Relaxed structures from a DFT study of interstitial H in amorphous In-Ga oxide (In:Ga = 1:2)

They can include metastable forms and reference structures, such as a clean host or a free molecule. Learned potentials proposed many of the starting structures, and made any amorphous part.

A periodic cell (Ga48HIn24O108, charge +1), relaxed in r2SCAN:
181
Lattice="13.0356 0 0 0 13.0356 0 0 0 13.0356" pbc="T T T"
Ga 10.926 0.436 0.112
O 3.887 2.742 0.141
O 1.144 6.444 0.113
O 6.463 4.611 0.315
O 11.502 2.146 0.462
O 6.187 8.782 0.464
O 4.45 10.96 0.49
Ga 0.068 3.111 0.571
O 3.911 5.653 0.717
O 8.807 8.288 0.69
Ga 9.986 9.805 0.748
In 2.843 1.05 0.953
Ga 4.784 4.069 1.03
O 3.365 8.553 0.968
In 2.325 10.385 1.308
O 7.242 2.298 1.438
Ga 7.925 4.085 1.395
In 10.352 6.828 1.402
O 0.475 9.365 1.419
In 5.917 12.352 1.441
O 10.976 12.576 1.712
Ga 0.944 5.873 1.843
O 1.55 12.475 1.757
O 1.028 3.987 1.854
O 8.918 10.72 1.927
O 9.1 5.321 2.093
O 10.925 8.762 2.058
In 7.387 9.238 2.143
In 4.182 7.091 2.214
O 4.386 0.37 2.302
O 12.232 6.181 2.311
O 7.653 13.014 2.545
Ga 9.384 12.342 2.683
O 4.766 3.755 2.829
In 12.803 12.815 2.842
O 6.137 10.831 2.871
O 2.3 1.781 2.971
O 12.526 1.825 3.036
O 5.955 6.178 3.012
O 2.317 6.357 2.986
Ga 12.467 9.187 2.953
Ga 7.698 1.834 3.22
O 2.977 10.649 3.291
O 7.544 3.804 3.429
Ga 0.98 3.016 3.46
O 9.55 1.535 3.597
O 5 8.451 3.571
In 2.815 12.685 3.593
O 12.55 10.905 3.699
Ga 4.625 10.166 3.812
Ga 8.837 5.177 3.994
O 7.827 8.351 3.95
Ga 11.148 2.557 4.11
Ga 5.911 4.649 4.123
In 3.952 2.432 4.214
O 10.017 6.682 4.173
O 12.62 3.914 4.438
In 12.049 6.117 4.411
O 12.9 8.098 4.381
Ga 6.271 7.383 4.467
In 6.857 12.096 4.524
O 9.32 12.134 4.528
O 6.654 1.119 4.633
Ga 2.69 5.622 4.651
O 2.257 3.787 4.768
O 10.024 3.957 4.804
O 0.994 12.81 4.805
Ga 9.361 8.2 4.969
O 7.34 5.831 5.178
O 4.329 6.126 5.215
O 3.542 0.652 5.266
Ga 0.361 11.144 5.334
O 5.088 11.078 5.329
O 5.332 3.438 5.447
O 10.494 9.572 5.438
Ga 9.443 0.729 5.511
O 11.202 1.333 5.615
O 1.175 6.14 5.595
O 7.598 10.558 5.729
O 1.54 9.842 5.829
Ga 1.004 8.002 5.939
Ga 9.364 10.933 6.114
O 5.959 8.134 6.231
Ga 1.961 0.736 6.32
In 0.511 4.22 6.339
O 8.525 2.137 6.361
O 11.678 5.607 6.409
O 0.689 2.033 6.636
In 6.436 2.099 6.575
Ga 9.681 3.524 6.599
Ga 6.053 9.977 6.638
O 2.862 8.018 6.747
O 9.038 7.559 6.766
O 12.321 11.245 6.829
Ga 4.476 7.113 6.917
O 9.33 12.583 7.008
Ga 7.439 6.194 7.087
Ga 12.061 1.538 7.237
Ga 10.293 6.253 7.339
O 12.681 8.195 7.34
Ga 11.485 9.626 7.277
Ga 2.736 9.833 7.285
O 2.083 12.108 7.286
O 6.199 0.168 7.407
O 8.867 4.969 7.368
O 5.663 5.746 7.523
O 3.271 1.496 7.592
O 11.137 3.106 7.7
O 4.466 10.47 7.719
In 4.192 12.643 7.702
O 9.762 10.025 7.853
O 0.693 4.436 8.32
O 7.079 10.155 8.294
O 6.327 3.137 8.501
Ga 8.462 8.833 8.479
In 7.923 12.569 8.519
In 0.425 11.612 8.62
O 3.337 4.356 8.654
O 12.197 0.543 8.789
Ga 5.159 4.547 8.823
O 7.553 7.188 8.757
O 4.664 7.935 8.828
Ga 2.931 2.554 8.968
O 1.935 9.689 8.988
O 10.74 6.126 9.108
O 8.674 1.491 9.209
In 11.892 4.326 9.321
O 12.118 10.041 9.28
O 2.013 7.072 9.444
In 0.237 8.162 9.405
Ga 1.792 5.245 9.609
In 5.518 10.535 9.732
Ga 7.665 2.894 9.788
O 4.211 12.309 9.794
Ga 6.06 7.294 9.903
Ga 3.219 8.397 9.929
In 10.457 0.871 10.039
O 1.493 2.64 10.143
O 9.342 8.59 10.139
O 9.439 12.023 10.132
O 1.392 12.462 10.206
O 6.795 12.211 10.288
O 4.06 2.303 10.442
O 5.604 5.502 10.382
O 0.021 5.697 10.399
O 8.287 4.496 10.499
In 9.414 6.514 10.634
In 10.466 10.258 10.587
O 11.132 2.852 10.66
O 6.307 8.912 10.846
In 0.419 1.085 10.898
O 3.838 10.008 10.998
In 5.232 0.679 11.096
Ga 2.738 11.602 11.107
O 6.793 2.221 11.31
O 2.569 4.823 11.305
O 3.833 7.574 11.548
O 12.914 8.188 11.478
O 11.787 0.087 11.564
Ga 6.923 5.08 11.64
Ga 8.107 12.078 11.649
Ga 2.803 3.028 11.66
O 7.619 6.819 11.652
Ga 12.602 6.313 12.059
Ga 7.592 8.65 12.232
O 8.563 10.371 12.19
O 10.732 6.545 12.341
O 1.56 10.649 12.349
O 3.516 12.947 12.269
O 9.195 0.511 12.416
Ga 10.688 3.464 12.375
Ga 2.862 6.284 12.399
O 11.305 10.264 12.541
Ga 4.525 9.077 12.633
Ga 0.044 9.604 12.646
O 1.315 2.037 12.702
O 6.685 13.024 12.704
Ga 7.795 1.738 12.806
O 12.202 4.475 12.754
O 8.973 3.384 12.946
H 4.117 11.722 12.956

A periodic cell (Ga48HIn24O108, charge +1), relaxed in HSE06:
181
Lattice="13.0356 0 0 0 13.0356 0 0 0 13.0356" pbc="T T T"
Ga 10.927 0.432 0.117
O 1.14 6.428 0.119
O 3.879 2.754 0.151
O 6.469 4.6 0.305
O 6.194 8.827 0.441
O 11.514 2.133 0.464
O 4.42 10.976 0.501
Ga 0.061 3.121 0.566
O 3.916 5.663 0.73
O 8.807 8.291 0.692
Ga 10.002 9.789 0.726
In 2.853 1.059 0.957
Ga 4.788 4.078 1.032
O 3.374 8.577 1.011
In 2.314 10.4 1.324
O 7.247 2.283 1.44
Ga 7.931 4.072 1.386
In 10.356 6.823 1.395
O 0.476 9.373 1.412
In 5.908 12.34 1.437
O 10.987 12.586 1.722
Ga 0.923 5.866 1.847
O 1.551 12.493 1.76
O 0.996 3.987 1.866
O 8.938 10.718 1.898
O 10.939 8.754 2.037
O 9.096 5.327 2.08
In 7.415 9.244 2.12
In 4.148 7.09 2.238
O 4.386 0.362 2.283
O 12.223 6.192 2.327
O 7.651 12.992 2.534
Ga 9.388 12.33 2.675
O 4.774 3.744 2.825
O 6.143 10.806 2.846
In 12.813 12.814 2.846
Ga 12.469 9.19 2.946
O 2.298 1.801 2.962
O 5.92 6.18 3.023
O 2.296 6.346 2.99
O 12.518 1.811 3.07
Ga 7.7 1.817 3.214
O 2.99 10.688 3.289
O 7.551 3.803 3.41
Ga 0.955 3.014 3.465
O 9.542 1.536 3.6
O 4.949 8.437 3.604
In 2.827 12.716 3.588
O 12.578 10.904 3.692
Ga 4.626 10.165 3.797
O 7.818 8.346 3.926
Ga 8.839 5.176 3.982
Ga 11.136 2.55 4.123
Ga 5.925 4.636 4.104
In 3.904 2.488 4.229
O 10.008 6.684 4.173
O 12.602 3.921 4.446
In 12.037 6.135 4.415
O 12.901 8.107 4.382
Ga 6.264 7.389 4.455
In 6.878 12.061 4.495
O 9.318 12.132 4.518
O 6.753 1.073 4.673
Ga 2.657 5.629 4.661
O 2.229 3.798 4.764
O 10.011 3.953 4.804
O 1.011 12.808 4.796
Ga 9.345 8.198 4.966
O 7.336 5.835 5.163
O 4.293 6.105 5.233
O 3.528 0.699 5.252
Ga 0.389 11.146 5.326
O 5.114 11.076 5.304
O 5.359 3.413 5.421
O 10.477 9.572 5.429
Ga 9.398 0.739 5.499
O 11.161 1.339 5.626
O 1.149 6.147 5.602
O 7.602 10.531 5.705
O 1.553 9.845 5.849
Ga 0.995 8.009 5.946
Ga 9.349 10.936 6.108
O 5.943 8.131 6.217
Ga 1.96 0.751 6.318
In 0.468 4.237 6.346
O 8.52 2.147 6.391
O 11.669 5.634 6.405
O 0.673 2.039 6.607
In 6.438 2.094 6.58
Ga 9.678 3.526 6.598
Ga 6.052 9.975 6.622
O 9.049 7.562 6.764
O 2.846 8.005 6.761
O 12.327 11.25 6.802
Ga 4.466 7.104 6.895
O 9.263 12.584 6.987
Ga 7.435 6.188 7.072
Ga 12.053 1.551 7.218
Ga 11.483 9.643 7.244
Ga 2.748 9.812 7.301
O 2.063 12.138 7.297
O 8.861 4.975 7.35
Ga 10.284 6.245 7.354
O 12.688 8.23 7.352
O 6.166 0.208 7.467
O 5.66 5.756 7.528
O 3.255 1.493 7.608
O 11.147 3.124 7.686
O 4.462 10.49 7.703
In 4.171 12.652 7.746
O 9.77 10.036 7.835
O 0.696 4.416 8.321
O 7.067 10.125 8.271
O 6.335 3.153 8.509
Ga 8.472 8.832 8.452
In 7.916 12.623 8.533
In 0.388 11.684 8.595
O 3.347 4.353 8.684
O 7.561 7.189 8.728
O 12.179 0.545 8.76
Ga 5.166 4.557 8.831
O 4.647 7.933 8.821
Ga 2.94 2.557 8.982
O 1.979 9.68 9.011
O 10.73 6.074 9.117
O 8.69 1.5 9.235
In 11.896 4.3 9.329
O 12.134 10.098 9.277
In 0.287 8.27 9.393
O 1.984 7.072 9.479
Ga 1.775 5.243 9.62
In 5.535 10.518 9.722
Ga 7.659 2.894 9.807
Ga 6.069 7.303 9.844
O 4.223 12.288 9.814
Ga 3.228 8.375 9.949
In 10.479 0.874 10.039
O 9.394 8.579 10.083
O 9.456 12.036 10.136
O 1.506 2.604 10.162
O 1.386 12.433 10.212
O 6.808 12.185 10.28
O 5.624 5.534 10.377
O 0.03 5.597 10.444
O 4.067 2.281 10.451
O 8.279 4.489 10.521
In 9.452 6.53 10.647
In 10.466 10.262 10.565
O 11.111 2.851 10.662
O 6.342 8.889 10.803
In 0.47 1.052 10.955
O 3.873 10.002 11.009
In 5.233 0.658 11.106
Ga 2.749 11.583 11.107
O 6.8 2.168 11.308
O 2.588 4.816 11.305
O 12.945 8.182 11.452
O 11.798 0.114 11.568
Ga 6.934 5.119 11.643
O 3.803 7.587 11.583
Ga 8.116 12.064 11.643
Ga 2.819 3.025 11.659
O 7.681 6.823 11.674
Ga 12.612 6.309 12.049
Ga 7.587 8.65 12.22
O 8.579 10.351 12.157
O 10.759 6.586 12.346
O 3.505 12.952 12.266
O 9.192 0.482 12.444
Ga 10.685 3.439 12.381
Ga 2.859 6.267 12.408
O 1.575 10.636 12.355
O 11.314 10.241 12.514
Ga 0.056 9.592 12.634
O 1.32 2.045 12.718
Ga 4.505 9.089 12.66
O 6.682 12.989 12.701
Ga 7.795 1.714 12.812
O 12.162 4.48 12.79
O 8.978 3.351 12.957
H 4.092 11.732 12.968

A periodic cell (Ga48HIn24O108, charge -1), relaxed in r2SCAN:
181
Lattice="13.0356 0 0 0 13.0356 0 0 0 13.0356" pbc="T T T"
Ga 10.902 0.401 0.099
O 1.129 6.392 0.123
O 3.865 2.779 0.163
O 6.475 4.635 0.327
O 4.262 10.89 0.29
O 6.151 8.794 0.441
O 11.444 2.109 0.481
Ga 0.001 3.065 0.597
O 4.012 5.694 0.667
O 8.768 8.281 0.702
Ga 9.94 9.788 0.754
In 2.813 1.066 0.965
Ga 4.795 4.085 1.044
O 3.301 8.461 0.974
In 2.339 10.391 1.239
In 5.65 12.195 1.232
O 7.156 2.333 1.444
Ga 7.909 4.105 1.434
In 10.367 6.825 1.418
O 0.466 9.376 1.38
O 10.933 12.548 1.705
Ga 0.919 5.779 1.836
O 1.501 12.479 1.753
O 0.993 3.908 1.86
O 8.863 10.697 1.926
O 9.102 5.348 2.119
O 10.905 8.763 2.051
In 7.308 9.218 2.157
O 4.357 0.34 2.307
In 4.17 7.066 2.253
O 12.246 6.179 2.356
O 7.59 13.024 2.495
Ga 9.307 12.337 2.642
O 4.763 3.751 2.846
O 6.063 10.87 2.783
In 12.755 12.801 2.841
O 2.408 6.037 2.883
Ga 12.463 9.201 2.896
O 2.313 1.755 2.987
O 12.518 1.813 3.023
O 5.99 6.151 3.019
Ga 7.667 1.826 3.186
O 2.963 10.636 3.233
O 7.555 3.816 3.439
O 5.243 8.488 3.382
Ga 0.995 2.972 3.486
O 9.527 1.592 3.575
In 2.764 12.652 3.592
Ga 4.595 10.113 3.747
O 12.509 10.898 3.69
H 2.712 8.194 3.935
O 7.904 8.358 3.948
Ga 8.878 5.196 4.017
Ga 11.163 2.578 4.102
In 4.031 2.342 4.198
Ga 5.912 4.65 4.156
O 10.086 6.702 4.233
O 12.953 8.155 4.321
O 12.667 3.9 4.443
Ga 6.368 7.374 4.446
In 6.758 12.133 4.404
In 12.139 6.171 4.481
O 9.31 12.196 4.491
O 6.632 1.15 4.631
Ga 2.768 5.457 4.604
O 2.299 3.668 4.825
O 10.073 3.983 4.789
O 0.955 12.785 4.812
Ga 9.403 8.218 5.006
Ga 1.69 8.086 5.111
O 7.405 5.842 5.196
O 4.385 6.06 5.168
O 3.531 0.602 5.266
O 5.02 11.041 5.26
Ga 0.304 11.11 5.336
Ga 9.412 0.817 5.466
O 5.341 3.419 5.462
O 1.265 6.161 5.459
O 10.448 9.653 5.469
O 11.206 1.329 5.581
O 7.522 10.657 5.673
O 1.541 9.864 5.81
Ga 9.284 11.023 6.056
O 5.974 8.161 6.161
Ga 1.952 0.743 6.318
O 8.56 2.264 6.339
In 0.566 4.253 6.339
O 11.721 5.505 6.434
O 0.684 2.039 6.613
In 6.49 2.126 6.6
Ga 9.767 3.646 6.614
O 3.007 8.05 6.627
Ga 6.004 10.009 6.591
O 9.071 7.63 6.819
Ga 4.557 7.092 6.879
O 12.331 11.192 6.866
O 9.279 12.677 6.959
Ga 7.569 6.191 7.119
Ga 12.066 1.514 7.206
Ga 2.721 9.796 7.249
O 2.072 12.153 7.301
O 6.185 0.206 7.432
O 9.029 5.092 7.403
Ga 11.318 9.709 7.358
O 5.745 5.745 7.5
Ga 10.587 6.517 7.455
O 3.272 1.538 7.579
O 11.139 3.043 7.74
O 11.88 7.996 7.669
O 4.423 10.502 7.7
In 4.17 12.675 7.733
O 9.61 10.21 7.861
O 0.732 4.399 8.333
O 7 10.128 8.251
Ga 8.436 8.857 8.434
O 6.369 3.171 8.514
In 7.931 12.576 8.516
O 3.358 4.413 8.625
In 0.47 11.589 8.648
O 12.224 0.52 8.762
Ga 5.185 4.571 8.818
O 7.542 7.209 8.771
O 4.608 7.888 8.802
O 1.799 9.641 8.866
Ga 2.949 2.608 8.954
O 8.682 1.495 9.224
O 10.766 6 9.225
In 11.917 4.245 9.34
O 12.085 10.131 9.33
O 1.904 7.095 9.407
In 0.107 8.177 9.364
Ga 1.791 5.263 9.627
In 5.493 10.549 9.72
Ga 7.686 2.898 9.818
O 4.255 12.353 9.818
Ga 6.029 7.321 9.872
Ga 3.148 8.391 9.892
In 10.505 0.88 9.997
O 9.392 8.583 10.053
O 1.539 2.597 10.171
O 9.451 12.065 10.155
O 1.469 12.411 10.229
O 6.816 12.189 10.268
O 4.133 2.422 10.4
O 5.608 5.532 10.38
O 8.282 4.498 10.544
O 0.056 5.543 10.483
In 9.411 6.525 10.64
In 10.421 10.277 10.608
O 11.087 2.838 10.694
O 6.298 8.92 10.819
O 3.759 9.989 10.858
In 0.521 1.002 10.969
In 5.209 0.732 11.095
O 6.802 2.216 11.328
O 2.622 4.845 11.298
Ga 2.82 11.629 11.265
O 3.773 7.604 11.526
O 12.907 8.152 11.459
O 11.799 0.088 11.563
Ga 8.091 12.088 11.645
Ga 2.833 3.039 11.651
Ga 6.912 5.112 11.653
O 7.634 6.835 11.668
Ga 12.588 6.28 12.066
O 3.408 0.154 12.191
Ga 7.55 8.652 12.24
O 8.549 10.361 12.158
O 1.506 10.65 12.323
Ga 10.643 3.441 12.4
Ga 2.864 6.303 12.428
O 10.734 6.58 12.362
O 9.152 0.483 12.474
Ga 4.456 9.096 12.647
Ga 0.014 9.588 12.614
O 11.271 10.242 12.552
O 1.275 2.051 12.725
O 6.64 13.02 12.684
O 12.122 4.469 12.845
Ga 7.756 1.72 12.853
O 8.946 3.361 13.004

A periodic cell (Ga48HIn24O108, charge -1), relaxed in HSE06:
181
Lattice="13.0356 0 0 0 13.0356 0 0 0 13.0356" pbc="T T T"
Ga 10.904 0.412 0.109
O 1.127 6.378 0.125
O 3.857 2.791 0.165
O 4.22 10.896 0.24
O 6.478 4.623 0.321
O 6.153 8.837 0.421
O 11.448 2.117 0.49
Ga 13.031 3.083 0.579
O 4.012 5.7 0.675
O 8.761 8.282 0.704
Ga 9.945 9.773 0.736
In 2.814 1.078 0.969
Ga 4.795 4.09 1.046
O 3.313 8.481 1.002
In 2.326 10.395 1.245
In 5.611 12.164 1.198
O 7.169 2.318 1.449
Ga 7.916 4.093 1.428
In 10.367 6.82 1.412
O 0.463 9.381 1.373
O 10.945 12.559 1.711
Ga 0.902 5.779 1.839
O 1.498 12.494 1.76
O 0.952 3.913 1.87
O 8.884 10.683 1.917
O 10.917 8.75 2.024
O 9.098 5.354 2.112
In 7.324 9.218 2.139
O 4.343 0.315 2.271
In 4.147 7.065 2.264
O 12.238 6.188 2.366
O 7.613 13.007 2.495
Ga 9.325 12.313 2.646
O 6.068 10.86 2.742
O 4.768 3.731 2.841
In 12.762 12.799 2.846
O 2.392 6.039 2.882
Ga 12.46 9.203 2.886
O 2.304 1.776 2.977
O 5.952 6.142 3.035
O 12.507 1.795 3.066
Ga 7.69 1.804 3.182
O 2.986 10.664 3.213
O 7.565 3.812 3.423
O 5.237 8.483 3.369
Ga 0.959 2.97 3.486
O 9.534 1.602 3.588
In 2.773 12.671 3.585
Ga 4.606 10.112 3.724
O 12.518 10.898 3.683
H 2.71 8.182 3.938
O 7.898 8.347 3.926
Ga 8.884 5.197 4.013
Ga 11.151 2.57 4.129
Ga 5.929 4.624 4.134
In 3.947 2.416 4.228
O 10.08 6.706 4.236
O 12.953 8.164 4.314
Ga 6.363 7.371 4.432
In 6.787 12.1 4.368
O 12.648 3.905 4.455
In 12.129 6.192 4.482
O 9.34 12.191 4.492
Ga 2.733 5.482 4.611
O 6.811 1.091 4.705
O 2.265 3.693 4.819
O 10.063 3.985 4.8
O 0.97 12.773 4.807
Ga 9.386 8.217 5.005
Ga 1.681 8.095 5.119
O 3.514 0.645 5.244
O 7.405 5.841 5.186
O 4.351 6.038 5.19
O 5.048 11.041 5.225
Ga 0.313 11.106 5.328
O 5.372 3.379 5.43
Ga 9.358 0.831 5.462
O 1.236 6.171 5.464
O 10.431 9.648 5.475
O 11.163 1.337 5.607
O 7.527 10.633 5.648
O 1.561 9.876 5.799
O 5.949 8.16 6.134
Ga 9.271 11.028 6.058
Ga 1.95 0.742 6.318
In 0.522 4.264 6.348
O 8.568 2.283 6.393
O 11.721 5.539 6.429
O 0.675 2.037 6.591
In 6.504 2.123 6.612
Ga 9.774 3.656 6.626
O 2.994 8.049 6.63
Ga 6.003 10.006 6.57
O 9.07 7.636 6.817
Ga 4.546 7.086 6.856
O 12.347 11.165 6.859
O 9.207 12.679 6.946
Ga 7.571 6.189 7.11
Ga 12.063 1.522 7.199
Ga 2.727 9.795 7.247
Ga 11.305 9.706 7.341
O 2.069 12.168 7.313
O 9.04 5.112 7.394
O 6.157 0.253 7.502
O 5.746 5.755 7.503
Ga 10.582 6.519 7.471
O 3.257 1.53 7.594
O 11.172 3.074 7.729
O 11.864 8.006 7.703
O 4.419 10.526 7.679
In 4.156 12.686 7.788
O 9.609 10.217 7.856
O 6.976 10.079 8.227
O 0.738 4.384 8.336
Ga 8.437 8.857 8.418
O 6.384 3.189 8.524
In 7.93 12.649 8.541
O 3.37 4.408 8.645
In 0.462 11.603 8.64
O 12.207 0.506 8.734
Ga 5.196 4.582 8.824
O 7.548 7.207 8.755
O 4.59 7.881 8.791
O 1.798 9.641 8.854
Ga 2.955 2.611 8.963
O 10.759 5.978 9.235
O 8.71 1.51 9.261
O 12.091 10.154 9.338
In 11.922 4.24 9.352
O 1.885 7.1 9.416
In 0.122 8.227 9.356
Ga 1.786 5.268 9.625
In 5.509 10.535 9.706
Ga 7.686 2.902 9.839
Ga 6.031 7.329 9.824
O 4.282 12.339 9.85
Ga 3.147 8.38 9.892
In 10.541 0.883 10.004
O 9.405 8.583 10.031
O 1.557 2.56 10.19
O 9.478 12.082 10.173
O 1.477 12.374 10.234
O 6.845 12.152 10.257
O 4.143 2.41 10.403
O 5.621 5.558 10.378
O 0.065 5.503 10.499
O 8.273 4.498 10.567
In 10.418 10.277 10.59
O 11.063 2.85 10.689
In 9.435 6.542 10.651
O 6.304 8.9 10.797
O 3.771 9.976 10.833
In 0.592 0.958 11.028
In 5.205 0.727 11.11
O 6.812 2.17 11.328
O 2.627 4.841 11.291
Ga 2.838 11.605 11.287
O 12.923 8.15 11.445
O 3.736 7.613 11.545
O 11.824 0.131 11.58
Ga 2.849 3.04 11.645
Ga 8.103 12.078 11.643
Ga 6.917 5.147 11.658
O 7.676 6.842 11.685
Ga 12.595 6.283 12.055
O 8.557 10.348 12.144
O 3.382 0.172 12.184
Ga 7.545 8.657 12.228
O 1.507 10.644 12.331
Ga 10.638 3.429 12.399
Ga 2.86 6.286 12.43
O 10.751 6.603 12.366
O 9.149 0.459 12.505
O 11.271 10.225 12.529
Ga 4.441 9.09 12.65
Ga 0.015 9.582 12.606
O 1.277 2.06 12.743
O 6.629 12.989 12.678
O 12.101 4.474 12.841
Ga 7.757 1.7 12.861
O 8.949 3.339 13.012

A periodic cell (Ga48In24O108), relaxed in r2SCAN:
180
Lattice="13.0356 0 0 0 13.0356 0 0 0 13.0356" pbc="T T T"
Ga 10.927 0.463 0.11
O 3.943 2.742 0.159
O 1.122 6.421 0.157
O 4.279 10.945 0.158
O 6.437 4.684 0.346
O 11.408 2.179 0.527
O 6.177 8.793 0.462
Ga 13.011 3.136 0.701
O 8.822 8.306 0.677
Ga 10.015 9.807 0.749
O 3.868 5.64 0.756
O 3.375 8.508 0.946
In 2.849 1.079 1.015
Ga 4.791 4.083 1.079
In 2.377 10.405 1.225
In 5.698 12.14 1.24
O 7.098 2.343 1.436
Ga 7.878 4.126 1.436
In 10.364 6.816 1.364
O 0.521 9.322 1.372
O 10.973 12.563 1.691
O 1.538 12.47 1.767
O 1.017 4.013 1.94
Ga 0.939 5.886 1.901
O 8.925 10.741 1.891
O 10.936 8.742 2.042
O 9.057 5.394 2.109
In 7.437 9.225 2.106
In 4.195 7.093 2.218
O 4.373 0.272 2.305
O 12.212 6.175 2.352
O 7.532 12.985 2.461
Ga 9.33 12.406 2.617
O 6.068 10.734 2.767
In 12.782 12.79 2.82
O 4.701 3.791 2.89
Ga 12.506 9.144 2.879
O 2.313 1.759 3.029
O 12.536 1.823 2.99
O 5.977 6.191 3.018
Ga 7.657 1.821 3.147
O 2.318 6.379 3.062
O 2.949 10.6 3.252
O 9.522 1.566 3.431
O 7.52 3.82 3.423
Ga 0.981 2.986 3.506
O 12.506 10.853 3.64
In 2.793 12.633 3.613
O 4.867 8.371 3.714
Ga 4.592 10.113 3.792
O 7.826 8.37 3.936
Ga 11.118 2.535 4.036
Ga 8.822 5.218 3.999
Ga 5.885 4.67 4.179
In 3.927 2.418 4.285
O 10.013 6.725 4.267
O 12.995 8.033 4.295
In 12.012 6.061 4.444
In 6.851 12.041 4.375
O 12.641 3.883 4.465
Ga 6.3 7.393 4.471
O 9.277 12.186 4.457
O 10.075 4.004 4.698
Ga 2.738 5.516 4.665
O 7.059 1.042 4.787
O 2.259 3.727 4.838
O 0.957 12.729 4.797
Ga 9.334 8.257 5.016
O 7.359 5.838 5.2
O 4.391 5.969 5.238
O 3.524 0.61 5.294
Ga 0.238 11.083 5.293
O 5.078 11.092 5.258
Ga 9.238 0.862 5.42
O 5.405 3.325 5.435
O 11.095 1.306 5.5
Ga 1.377 7.97 5.524
O 10.439 9.654 5.458
O 1.256 6.113 5.652
O 7.561 10.567 5.679
O 1.442 9.805 5.798
Ga 9.301 11.048 6.059
O 6.002 8.133 6.229
Ga 1.925 0.665 6.328
O 8.63 2.374 6.392
In 0.482 4.161 6.393
O 11.671 5.471 6.428
O 0.626 1.948 6.514
O 3.034 8.121 6.493
Ga 9.861 3.734 6.569
Ga 6.023 9.997 6.608
In 6.578 2.147 6.655
O 9.048 7.672 6.835
O 12.293 11.19 6.827
Ga 4.552 7.083 6.899
O 9.207 12.709 6.918
Ga 11.986 1.446 7.107
Ga 7.543 6.191 7.134
Ga 2.703 9.919 7.212
O 2.107 12.019 7.267
O 9.06 5.147 7.382
Ga 10.572 6.539 7.447
Ga 11.303 9.699 7.352
O 6.19 0.262 7.517
O 5.737 5.719 7.539
O 11.944 7.989 7.562
O 3.139 1.458 7.654
O 11.234 3.072 7.666
O 4.441 10.518 7.693
In 4.199 12.69 7.769
O 9.614 10.236 7.867
O 6.994 10.096 8.271
O 0.766 4.255 8.384
Ga 8.436 8.858 8.418
O 6.42 3.186 8.543
O 12.137 0.429 8.624
O 3.358 4.372 8.641
In 0.392 11.615 8.616
In 7.982 12.634 8.558
O 7.539 7.2 8.796
O 4.575 7.855 8.767
O 1.797 9.586 8.813
Ga 5.184 4.533 8.863
Ga 2.893 2.585 9.003
O 10.827 6.047 9.214
O 8.757 1.511 9.258
O 1.891 7.052 9.306
In 0.096 8.153 9.339
O 12.07 10.091 9.294
In 11.919 4.231 9.36
Ga 1.801 5.239 9.628
In 5.522 10.553 9.73
Ga 7.746 2.907 9.836
Ga 3.109 8.371 9.839
Ga 6 7.307 9.851
O 4.28 12.349 9.87
In 10.618 0.908 10.015
O 9.392 8.582 10.033
O 9.517 12.109 10.204
O 1.475 12.317 10.171
O 1.58 2.507 10.324
O 6.858 12.178 10.268
O 4.186 2.452 10.384
O 5.6 5.534 10.408
O 0.081 5.514 10.495
O 8.294 4.526 10.555
In 9.409 6.519 10.605
In 10.416 10.273 10.595
O 10.978 2.914 10.693
O 3.752 9.954 10.794
O 6.224 8.887 10.864
In 5.208 0.758 11.111
Ga 2.846 11.573 11.237
In 0.832 0.826 11.298
O 6.828 2.227 11.327
O 2.639 4.851 11.306
O 12.961 8.133 11.437
O 3.728 7.593 11.501
O 11.901 0.179 11.611
Ga 2.901 3.063 11.673
Ga 6.92 5.13 11.666
O 7.665 6.84 11.694
Ga 8.121 12.106 11.653
O 3.161 0.234 12.113
Ga 12.601 6.272 12.067
O 8.551 10.359 12.132
Ga 7.566 8.652 12.227
O 10.745 6.598 12.322
O 1.511 10.664 12.33
Ga 10.625 3.484 12.421
Ga 2.841 6.309 12.434
O 9.15 0.476 12.547
O 11.316 10.227 12.524
Ga 4.501 9.099 12.573
Ga 0.052 9.556 12.606
O 6.607 -0.001 12.669
Ga 7.754 1.734 12.86
O 1.278 2.106 12.927
O 12.108 4.508 12.886
O 8.918 3.386 13.026
